Relaxed structures from a DFT study of gaseous TaO(NH2); name: amidooxotantalum

They can include metastable forms and fragments. An ion may have rearranged or come apart. Learned potentials proposed many of the starting structures.

The neutral form of TaO(NH2) (2 H, 1 N, 1 O and 1 Ta atoms, singlet), relaxed in ωB97X-D3(BJ):
5
pbc="F F F"
Ta 1.072 -0.389 -0.696
O 0.127 -1.084 -1.921
N -0.167 0.343 0.608
H -1.175 0.314 0.561
H 0.142 0.816 1.449

The cation of TaO(NH2) (2 H, 1 N, 1 O and 1 Ta atoms, charge +1, doublet), relaxed in ωB97X-D3(BJ):
5
pbc="F F F"
Ta 1.096 -0.391 -0.69
O 0.027 -1.022 -1.805
N -0.123 0.327 0.577
H -1.133 0.277 0.484
H 0.133 0.81 1.434

The anion of TaO(NH2) (2 H, 1 N, 1 O and 1 Ta atoms, charge -1, doublet), relaxed in ωB97X-D3(BJ):
5
pbc="F F F"
Ta 1.006 -0.375 -0.721
O 0.429 -1.206 -2.14
N -0.256 0.371 0.674
H -1.265 0.34 0.696
H 0.086 0.871 1.49
